Relaxed structures: Fm-3m AcH2(110) on P4mm PbTiO3(100)

2 cells of AcH2(110) on 3 of PbTiO3(100), with [1-10] along [001]; the film is strained by −1.0% and −1.0% in the plane and +0.7% along its normal. The learned potential PET-MAD placed the film on the substrate, for up to three pairs of terminations. DFT then relaxed up to 6 Å on each side of the interface, with the rest of the substrate held and the rest of the film rigid, and the same atoms of each slab alone.

The interface (12 Ac, 24 H, 45 O, 15 Pb and 15 Ti atoms), relaxed in r2SCAN+rVV10:
111
Lattice="0 4.1329 0 -11.686 0 0 0 0 43.2" pbc="T T F"
O -9.741 2.581 6.765
O -5.845 2.581 6.765
O -1.95 2.581 6.765
Pb -11.676 3.959 6.777
Pb -7.781 3.959 6.777
Pb -3.886 3.959 6.777
O -9.745 0.439 8.626
O -5.849 0.439 8.626
O -1.954 0.439 8.626
Ti -9.734 2.214 8.613
Ti -5.839 2.214 8.613
Ti -1.944 2.214 8.613
O -7.793 2.579 8.645
O -3.898 2.579 8.645
O -0.002 2.579 8.645
O -9.742 2.558 10.617
O -5.847 2.558 10.617
O -1.951 2.558 10.617
Pb -11.678 4.118 10.641
Pb -7.783 4.118 10.641
Pb -3.887 4.118 10.641
O -9.738 0.443 12.551
O -5.843 0.443 12.551
O -1.948 0.443 12.551
Ti -9.738 2.231 12.551
Ti -5.843 2.231 12.551
Ti -1.948 2.231 12.551
O -7.791 2.542 12.551
O -3.895 2.542 12.551
O 0 2.542 12.551
Pb -7.791 0.016 14.499
Pb -3.895 0.016 14.499
Pb 0 0.016 14.499
O -9.738 2.542 14.499
O -5.843 2.542 14.499
O -1.948 2.542 14.499
O -9.738 0.443 16.446
O -5.843 0.443 16.446
O -1.948 0.443 16.446
Ti -9.738 2.231 16.446
Ti -5.843 2.231 16.446
Ti -1.948 2.231 16.446
O -7.791 2.542 16.446
O -3.895 2.542 16.446
O 0 2.542 16.446
Pb -7.791 0.016 18.394
Pb -3.895 0.016 18.394
Pb 0 0.016 18.394
O -9.738 2.542 18.394
O -5.843 2.542 18.394
O -1.948 2.542 18.394
Ti -9.746 2.258 20.332
Ti -5.845 2.26 20.329
Ti -1.933 2.26 20.329
O -9.695 0.445 20.415
O -5.845 0.448 20.429
O -1.985 0.44 20.411
O -11.682 2.538 20.4
O -7.772 2.572 20.377
O -3.915 2.565 20.383
Pb -7.83 0.101 22.148
Pb -3.837 0.099 22.136
Pb -0.009 0.072 22.315
O -9.646 2.553 22.318
O -2.019 2.551 22.294
O -5.863 2.516 22.431
Ti -9.812 2.292 24.182
Ti -1.85 2.323 24.17
O -11.671 2.485 24.209
O -9.705 0.439 24.297
O -1.937 0.425 24.256
Ti -5.841 2.351 24.274
O -3.881 2.463 24.514
O -5.847 0.451 24.649
O -7.799 2.47 24.612
Ac -3.619 0.345 26.067
H -9.837 2.471 26.129
Ac -8.066 0.344 26.167
H -1.951 2.454 26.157
H -5.712 2.569 26.316
H -8.131 2.429 27.819
H -10.151 0.362 28.038
H -1.492 0.362 28.023
Ac -0.046 2.43 27.97
H -4.456 0.359 28.456
H -7.098 0.36 28.554
Ac -5.815 2.427 28.736
H -10.309 2.417 30.178
H -1.288 2.419 30.2
Ac -2.768 0.353 30.318
Ac -8.844 0.349 30.372
H -7.439 2.416 30.566
H -4.165 2.418 30.551
Ac -11.646 2.415 32.436
Ac -5.803 2.415 32.436
H -10.193 0.348 32.466
H -7.268 0.349 32.469
H -4.35 0.348 32.466
H -1.425 0.349 32.469
Ac -8.725 0.347 34.529
Ac -2.882 0.347 34.529
H -10.214 2.414 34.561
H -7.24 2.413 34.561
H -4.371 2.414 34.561
H -1.397 2.413 34.561
H -10.297 0.347 36.507
H -7.155 0.345 36.513
H -4.454 0.347 36.507
H -1.312 0.345 36.513
Ac -11.643 2.414 36.513
Ac -5.8 2.414 36.513

The strained slab of Fm-3m AcH2(110) alone (12 Ac and 24 H atoms), relaxed in r2SCAN+rVV10:
36
Lattice="0 4.1329 0 -11.686 0 0 0 0 24" pbc="T T F"
H -10.064 2.404 6.815
H -7.307 2.404 6.818
H -4.221 2.403 6.816
H -1.464 2.404 6.817
Ac -8.685 0.337 6.915
Ac -2.842 0.337 6.915
H -10.13 0.338 8.83
H -7.241 0.337 8.831
H -4.287 0.337 8.83
H -1.398 0.338 8.831
Ac -11.607 2.404 8.825
Ac -5.764 2.404 8.825
Ac -8.686 0.338 10.946
Ac -2.843 0.338 10.946
H -10.167 2.404 10.939
H -7.203 2.404 10.939
H -4.324 2.404 10.939
H -1.36 2.404 10.939
H -10.153 0.337 13.033
H -7.228 0.338 13.035
H -4.31 0.337 13.033
H -1.385 0.338 13.035
Ac -11.606 2.404 13.002
Ac -5.763 2.404 13.002
Ac -8.685 0.336 15.095
Ac -2.842 0.336 15.095
H -10.174 2.403 15.127
H -7.201 2.402 15.127
H -4.331 2.403 15.127
H -1.358 2.402 15.127
H -10.257 0.336 17.074
H -7.115 0.335 17.079
H -4.414 0.336 17.074
H -1.272 0.335 17.079
Ac -11.603 2.403 17.079
Ac -5.76 2.403 17.079

The interface (12 Ac, 24 H, 45 O, 15 Pb and 15 Ti atoms), relaxed in r2SCAN+rVV10:
111
Lattice="0 4.1329 0 -11.686 0 0 0 0 44.8" pbc="T T F"
O -11.683 2.51 7.292
O -7.788 2.51 7.292
O -3.892 2.51 7.292
O -9.738 0.468 7.402
O -5.842 0.468 7.402
O -1.947 0.468 7.402
Ti -9.741 2.236 7.48
Ti -5.845 2.236 7.48
Ti -1.95 2.236 7.48
Pb -7.791 0.076 9.145
Pb -3.896 0.076 9.145
Pb 0 0.076 9.145
O -9.738 2.512 9.29
O -5.843 2.512 9.29
O -1.948 2.512 9.29
O -9.74 0.462 11.256
O -5.844 0.462 11.256
O -1.949 0.462 11.256
Ti -9.745 2.227 11.276
Ti -5.849 2.227 11.276
Ti -1.954 2.227 11.276
O -7.79 2.549 11.253
O -3.894 2.549 11.253
O 0.001 2.549 11.253
Pb -7.791 0.016 13.189
Pb -3.895 0.016 13.189
Pb 0 0.016 13.189
O -9.738 2.542 13.189
O -5.843 2.542 13.189
O -1.948 2.542 13.189
O -9.738 0.443 15.137
O -5.843 0.443 15.137
O -1.948 0.443 15.137
Ti -9.738 2.231 15.137
Ti -5.843 2.231 15.137
Ti -1.948 2.231 15.137
O -7.791 2.542 15.137
O -3.895 2.542 15.137
O 0 2.542 15.137
Pb -7.791 0.016 17.084
Pb -3.895 0.016 17.084
Pb 0 0.016 17.084
O -9.738 2.542 17.084
O -5.843 2.542 17.084
O -1.948 2.542 17.084
O -9.738 0.443 19.032
O -5.843 0.443 19.032
O -1.948 0.443 19.032
Ti -9.738 2.231 19.032
Ti -5.843 2.231 19.032
Ti -1.948 2.231 19.032
O -7.791 2.542 19.032
O -3.895 2.542 19.032
O 0 2.542 19.032
Pb -11.62 0.014 20.915
Pb -3.956 0.014 20.909
O -1.945 2.569 20.928
O -9.71 2.544 21.002
O -5.874 2.542 20.998
Pb -7.793 4.105 21.03
Ti -1.945 2.249 22.84
O -3.882 2.574 22.841
O -1.951 0.433 22.867
O -0.015 2.574 22.85
O -5.762 0.448 22.968
O -9.816 0.451 22.973
Ti -9.7 2.215 23.022
Ti -5.881 2.214 23.011
O -7.789 2.494 23.046
Pb -3.748 0.018 24.569
Pb -0.153 0.005 24.595
O -1.957 2.588 24.732
O -10.012 2.514 24.942
O -5.561 2.508 24.933
Pb -7.756 3.683 25.511
Ac -10.536 2.018 27.274
Ac -4.935 2.036 27.264
H -9.213 4.077 27.406
H -6.28 4.093 27.367
H -3.492 4.094 27.413
H -0.298 4.074 27.413
H -3.372 2.024 29.324
H -0.414 2.022 29.33
H -9.206 2.029 29.391
H -6.255 2.029 29.38
Ac -7.732 4.092 29.379
Ac -1.895 4.09 29.369
Ac -10.67 2.043 31.477
Ac -4.795 2.042 31.473
H -9.184 4.108 31.465
H -6.279 4.107 31.464
H -3.336 4.108 31.46
H -0.443 4.108 31.458
Ac -7.73 4.118 33.532
Ac -1.887 4.118 33.532
H -9.195 2.052 33.565
H -6.277 2.051 33.563
H -3.352 2.052 33.565
H -0.434 2.051 33.563
Ac -10.652 2.05 35.625
Ac -4.809 2.05 35.625
H -9.168 4.116 35.657
H -6.298 4.117 35.657
H -3.325 4.116 35.657
H -0.455 4.117 35.657
H -9.082 2.049 37.609
H -3.24 2.049 37.609
H -6.381 2.05 37.604
H -0.538 2.05 37.604
Ac -7.727 4.117 37.609
Ac -1.884 4.117 37.609
